Relaxed crystal structures

SnH4 (C2/c), relaxed in optB86b-vdW:
{"group": "C2/c", "cell": {"a": 8.976, "b": 4.525, "c": 8.96, "beta": 121.27}, "sites": [["Sn", "4e", 0, 0.0524, 0.25], ["H", "8f", 0.0431, 0.2734, 0.4244], ["H", "8f", 0.178, 0.1674, 0.8064]]}

NaAlH4 (I41/a), relaxed in optB86b-vdW:
{"group": "I4_1/a", "origin": 2, "cell": {"a": 4.96, "c": 11.066}, "sites": [["Na", "4a", 0, 0.25, 0.125], ["Al", "4b", 0, 0.25, 0.625], ["H", "16f", 0.1424, 0.0122, 0.706]]}

CaHBr (P4/nmm), relaxed in optB86b-vdW:
{"group": "P4/nmm", "origin": 2, "cell": {"a": 3.829, "c": 7.854}, "sites": [["Ca", "2c", 0.25, 0.25, 0.1633], ["H", "2a", 0.75, 0.25, 0], ["Br", "2c", 0.25, 0.25, 0.6693]]}

NH4Br (P-43m), relaxed in optB86b-vdW:
{"group": "P-43m", "cell": {"a": 3.997}, "sites": [["N", "1a", 0, 0, 0], ["H", "4e", 0.151, 0.151, 0.151], ["Br", "1b", 0.5, 0.5, 0.5]]}

Ca(OH)2 (P-3m1), relaxed in optB86b-vdW:
{"group": "P-3m1", "cell": {"a": 3.578, "c": 4.808}, "sites": [["Ca", "1a", 0, 0, 0], ["O", "2d", "1/3", "2/3", 0.2385], ["H", "2d", "1/3", "2/3", 0.4411]]}

KOH (P21/c), relaxed in optB86b-vdW:
{"group": "P2_1/c", "cell": {"a": 5.591, "b": 3.947, "c": 7.85, "beta": 110.85}, "sites": [["K", "4e", 0.219, 0.2488, 0.4302], ["O", "4e", 0.2908, 0.7299, 0.1994], ["H", "4e", 0.4347, 0.6082, 0.7337]]}

RbOH·H2O (Cmc21), relaxed in optB86b-vdW:
{"group": "Cmc2_1", "cell": {"a": 4.225, "b": 10.973, "c": 5.932}, "sites": [["Rb", "4a", 0, 0.1541, 0], ["O", "4a", 0, 0.1611, 0.49], ["O", "4a", 0, 0.4681, 0.0905], ["H", "4a", 0, 0.4894, 0.251], ["H", "8b", 0.1941, 0.1087, 0.531]]}

GeH3Cl (Cmc21), relaxed in optB86b-vdW:
{"group": "Cmc2_1", "cell": {"a": 7.05, "b": 5.499, "c": 8.244}, "sites": [["Ge", "4a", 0, 0.0576, 0], ["H", "4a", 0, 0.187, 0.4119], ["H", "8b", 0.1823, 0.117, 0.0922], ["Cl", "4a", 0, 0.3282, 0.7979]]}
